Relaxed surfaces of WO3 (P31m)

Miller indices refer to the conventional cell with roughly a = 7.3 Å, c = 3.9 Å. A slab's termination, or an adsorbate's site, needn't be the most stable one. Unless it was free, the lattice is the bulk crystal's, which may come from another functional.

A (10-10) slab (36 O and 12 W atoms), relaxed in r2SCAN with the first 12 atoms held:
48
Lattice="7.3451 0 0 0 7.777 0 0 0 27.462" pbc="T T F"
O 1.348 0.208 12.339
O 1.348 4.096 12.339
O 6.04 0.208 12.414
O 6.04 4.096 12.414
W 0.199 0 13.731
O 0.074 2.132 13.731
W 0.199 3.889 13.731
O 0.074 6.02 13.731
O 6.04 0.208 15.048
O 6.04 4.096 15.048
O 1.348 0.208 15.123
O 1.348 4.096 15.123
O 3.908 5.857 6.633
W 3.849 5.943 8.311
O 2.415 7.274 8.721
O 4.998 7.312 8.792
O 2.43 4.623 8.859
O 4.98 4.581 8.931
O 7.312 0.041 10.076
O 7.316 4.222 10.111
O 1.72 2.143 10.183
O 5.599 2.128 10.415
W 1.733 3.906 10.408
W 1.767 7.701 10.401
W 5.406 3.867 10.712
W 5.406 7.748 10.724
O 3.627 0.405 10.923
O 1.906 6.022 10.871
O 5.277 6.019 10.971
O 3.625 3.853 11.08
O 3.625 7.741 16.382
O 5.277 2.13 16.491
O 3.627 4.293 16.539
O 1.906 2.134 16.591
W 5.406 3.86 16.738
W 5.406 7.755 16.75
O 5.599 6.016 17.047
W 1.733 0.017 17.054
W 1.767 3.812 17.061
O 1.72 6.031 17.279
O 7.316 0.333 17.351
O 7.312 3.93 17.386
O 4.98 0.693 18.531
O 2.43 0.734 18.603
O 2.415 3.385 18.741
O 4.998 3.424 18.67
W 3.849 2.055 19.151
O 3.908 1.969 20.829

A (10-10) slab (18 O and 6 W atoms), relaxed in r2SCAN with the first 10 atoms held:
24
Lattice="3.8885 0 0 0 7.3451 0 0 0 26.1453" pbc="T T F"
O 3.681 3.629 11.471
W 0 5.409 11.77
O 1.757 5.472 11.878
O 1.757 1.799 12.007
W 0 1.737 12.115
O 3.681 7.301 12.414
O 3.681 5.021 13.731
O 3.681 2.368 13.807
O 1.757 3.747 15.123
W 0 3.872 15.123
O 3.61 1.631 7.45
O 3.662 6.289 7.464
W 3.571 0.322 8.565
O 1.67 0.224 8.843
O 3.677 6.024 10.141
O 3.662 1.385 10.282
O 3.722 5.161 16.586
O 3.699 2.373 16.725
W 3.71 5.587 18.34
W 3.7 2.041 18.422
O 1.762 5.614 18.414
O 3.701 0.12 18.684
O 1.756 1.995 18.702
O 3.704 3.856 19.116
